Relaxed structures: Im-3m Ta(100) on I41/a ZrGeO4(001)

2 cells of Ta(100) on 1 of ZrGeO4(001), with [011] along [100]; the film is strained by +4.5% and +4.5% in the plane and −5.9% along its normal. The learned potential PET-MAD placed the film on the substrate, for up to three pairs of terminations. DFT then relaxed up to 6 Å on each side of the interface, with the rest of the substrate held and the rest of the film rigid, and the same atoms of each slab alone.

The interface (Ge7O28Ta14Zr7), relaxed in r2SCAN+rVV10:
56
Lattice="4.8685 0 0 0 4.8685 0 0 0 43.2" pbc="T T F"
O 1.043 1.234 7.244
O 3.822 3.633 7.244
Ge 0 4.867 7.978
Zr 2.433 2.433 8.205
O 3.622 0.885 8.916
O 1.246 3.982 8.915
O 1.318 1.591 9.945
O 3.55 3.276 9.945
Ge 0 2.434 10.77
Zr 2.434 4.867 10.76
O 4.026 1.128 11.621
O 0.843 3.741 11.62
O 1.594 1.137 12.543
O 3.275 3.732 12.543
Zr 0 0 13.411
Ge 2.434 2.434 13.411
O 3.732 1.594 14.279
O 1.137 3.275 14.279
O 1.137 0.84 15.181
O 3.732 4.028 15.181
Ge 2.434 0 16.049
Zr 0 2.434 16.049
O 3.275 1.297 16.917
O 1.594 3.571 16.917
O 0.84 1.297 17.82
O 4.028 3.571 17.82
Ge 0 0 18.687
Zr 2.434 2.434 18.687
O 3.571 0.84 19.555
O 1.297 4.028 19.555
O 1.292 1.58 20.462
O 3.579 3.289 20.462
Zr 2.436 0 21.331
Ge 0.002 2.435 21.321
O 3.979 1.187 22.195
O 0.895 3.682 22.196
O 1.551 1.125 23.136
O 3.324 3.744 23.136
Ge 2.438 2.434 23.918
Zr 0.003 0 23.971
O 3.638 1.513 24.83
O 1.241 3.36 24.831
Ta 3.799 1.179 26.857
Ta 1.092 3.704 26.856
Ta 1.268 1.237 28.294
Ta 3.627 3.647 28.294
Ta 3.667 1.227 29.883
Ta 1.231 3.657 29.883
Ta 1.232 1.224 31.441
Ta 3.666 3.659 31.441
Ta 3.667 1.225 33.012
Ta 1.232 3.659 33.012
Ta 1.228 1.222 34.628
Ta 3.662 3.656 34.628
Ta 3.66 1.221 35.949
Ta 1.226 3.655 35.949

The strained slab of Im-3m Ta(100) alone (Ta14), relaxed in r2SCAN+rVV10:
14
Lattice="4.8685 0 0 0 4.8685 0 0 0 22.4" pbc="T T F"
Ta 3.684 1.225 6.674
Ta 1.25 3.659 6.674
Ta 1.25 1.225 8.005
Ta 3.684 3.659 8.005
Ta 3.685 1.225 9.608
Ta 1.251 3.66 9.608
Ta 1.251 1.225 11.2
Ta 3.686 3.66 11.2
Ta 3.686 1.226 12.771
Ta 1.252 3.66 12.771
Ta 1.247 1.223 14.387
Ta 3.681 3.657 14.387
Ta 3.68 1.222 15.708
Ta 1.246 3.656 15.708
